Relaxed structures: AlAs0.375Sb0.625/Al0.375Ga0.625As on GaP0.375Sb0.625(001)

Each layer is strained to the substrate's lattice, and an alloy is one quasirandom cell.

Bulk AlAs0.375Sb0.625, strained in its (001) plane (AlAs0.375Sb0.625), relaxed in r2SCAN+rVV10:
{"group": "Pm", "cell": {"a": 8.282, "b": 8.282, "c": 12.175, "beta": 90.0}, "sites": [["Al", "1a", 0.252, 0, 0.3118], ["Al", "1a", 0.2639, 0, 0.8185], ["Al", "1a", 0.7345, 0, 0.8217], ["Al", "1a", 0.75, 0, 0.3261], ["Al", "1b", 0.25, 0.5, 0.8081], ["Al", "1b", 0.2626, 0.5, 0.3038], ["Al", "1b", 0.735, 0.5, 0.3178], ["Al", "1b", 0.75, 0.5, 0.8118], ["Al", "2c", 0.0015, 0.2348, 0.5547], ["Al", "2c", 0.0143, 0.2494, 0.0747], ["Al", "2c", 0.4877, 0.2366, 0.0653], ["Al", "2c", 0.4975, 0.2495, 0.5458], ["As", "1a", 0.0055, 0, 0.4314], ["As", "1a", 0.4955, 0, 0.9432], ["As", "1a", 0.4958, 0, 0.4324], ["As", "1b", 0.4933, 0.5, 0.4328], ["As", "2c", 0.2558, 0.246, 0.193], ["Sb", "1a", 0.0028, 0, 0.9419], ["Sb", "1b", 0.0038, 0.5, 0.9425], ["Sb", "1b", 0.0039, 0.5, 0.4332], ["Sb", "1b", 0.4964, 0.5, 0.9422], ["Sb", "2c", 0.2541, 0.2448, 0.6828], ["Sb", "2c", 0.7451, 0.2451, 0.6827], ["Sb", "2c", 0.7464, 0.2458, 0.1914]]}

Bulk Al0.375Ga0.625As, strained in its (001) plane (Al0.375Ga0.625As), relaxed in r2SCAN+rVV10:
{"group": "Pm", "cell": {"a": 8.282, "b": 8.282, "c": 10.938, "beta": 90.0}, "sites": [["Al", "1a", 0.0002, 0, 0.5625], ["Al", "1a", 0.4997, 0, 0.5622], ["Al", "1a", 0.9996, 0, 0.0625], ["Al", "1b", 0.0004, 0.5, 0.5627], ["Al", "2c", 0.25, 0.2501, 0.3127], ["As", "1a", 0.2499, 0, 0.4374], ["As", "1a", 0.25, 0, 0.9379], ["As", "1a", 0.7499, 0, 0.9377], ["As", "1a", 0.75, 0, 0.4381], ["As", "1b", 0.25, 0.5, 0.4373], ["As", "1b", 0.2501, 0.5, 0.9377], ["As", "1b", 0.75, 0.5, 0.9374], ["As", "1b", 0.7501, 0.5, 0.4379], ["As", "2c", 0.0001, 0.25, 0.1875], ["As", "2c", 0.4999, 0.25, 0.1877], ["As", "2c", 0.5002, 0.25, 0.6871], ["As", "2c", 0.9998, 0.25, 0.6869], ["Ga", "1a", 0.5003, 0, 0.0624], ["Ga", "1b", 0.4999, 0.5, 0.5626], ["Ga", "1b", 0.5004, 0.5, 0.0625], ["Ga", "1b", 0.9997, 0.5, 0.0625], ["Ga", "2c", 0.2501, 0.2501, 0.8125], ["Ga", "2c", 0.7499, 0.2501, 0.3124], ["Ga", "2c", 0.7499, 0.2501, 0.8126]]}

A superlattice of the two layers (33 Al, 35 As, 15 Ga and 13 Sb atoms), relaxed in r2SCAN:
96
Lattice="8.2816 0 0 0 8.2816 0 0 0 34.6648" pbc="T T T"
Al 0.113 0 0.84
Al 4.038 0.024 0.807
Al 0.113 4.14 0.839
Al 4.038 4.117 0.807
As 2.091 0.016 2.324
Sb 6.201 0.016 2.309
As 2.091 4.124 2.324
Sb 6.201 4.125 2.309
Al 2.146 6.211 3.697
Al 2.082 2.07 3.764
Al 6.21 2.07 3.935
Al 6.107 6.211 3.874
As 0.042 2.07 5.238
As 4.105 2.07 5.242
Sb 0.032 6.211 5.304
As 4.083 6.211 5.251
Al 4.12 0.005 6.639
Al 4.12 4.136 6.639
Al 0.014 0.136 6.763
Al 0.014 4.004 6.763
Sb 2.109 0.045 8.323
Sb 6.169 0.043 8.32
Sb 2.109 4.094 8.323
Sb 6.169 4.097 8.32
Al 2.072 6.211 9.856
Al 6.214 6.211 9.897
Al 2.186 2.07 9.986
Al 6.081 2.07 10.02
Sb 0.021 2.07 11.495
As 4.104 2.069 11.506
Sb 0.033 6.211 11.502
Sb 4.115 6.211 11.496
Al 4.045 0.112 13.002
Al 4.044 4.026 13
Al 0.119 0.005 13.121
Al 0.118 4.134 13.121
As 2.124 0.037 14.561
Sb 6.182 0.041 14.555
As 2.125 4.101 14.559
Sb 6.179 4.097 14.552
Al 2.193 6.208 15.907
Al 2.088 2.071 16.03
Al 6.068 6.208 16.087
Al 6.219 2.071 16.216
Sb 0.037 6.216 17.445
As 0.055 2.07 17.506
As 4.106 2.072 17.505
As 4.082 6.211 17.508
Ga 4.111 0.007 18.903
Ga 4.112 4.136 18.904
Al 0.027 0.086 18.968
Ga 0.029 4.075 18.951
As 2.085 0.018 20.344
As 6.195 0.019 20.288
As 2.083 4.124 20.343
As 6.199 4.124 20.287
Al 2.09 2.072 21.729
Al 6.19 2.072 21.694
Ga 2.073 6.21 21.697
Ga 6.21 6.21 21.66
As 4.148 2.07 23.097
As 8.273 2.07 23.064
As 4.149 6.213 23.069
As 8.274 6.212 23.069
Al 8.278 0.001 24.446
Al 8.278 4.14 24.441
Ga 4.145 4.148 24.458
Al 4.145 8.278 24.461
As 2.067 4.144 25.824
As 6.214 4.144 25.826
As 2.068 8.278 25.822
As 6.214 8.278 25.824
Ga 2.071 2.071 27.212
Ga 6.211 2.072 27.206
Ga 2.07 6.209 27.214
Ga 6.212 6.209 27.208
As 4.148 2.07 28.592
As 8.275 2.069 28.594
As 4.147 6.211 28.591
As 8.275 6.21 28.589
Ga 4.15 4.144 29.973
Ga 8.272 4.146 29.966
Ga 4.15 8.279 29.973
Al 8.271 8.274 29.965
As 2.067 4.142 31.325
As 2.064 8.279 31.319
As 6.217 0 31.374
As 6.215 4.14 31.377
Al 2.061 2.068 32.681
Ga 2.073 6.211 32.694
Al 6.22 2.068 32.761
Ga 6.211 6.211 32.767
As 0.042 2.07 34.116
As 4.099 2.071 34.073
As 0.045 6.211 34.126
As 4.1 6.211 34.123
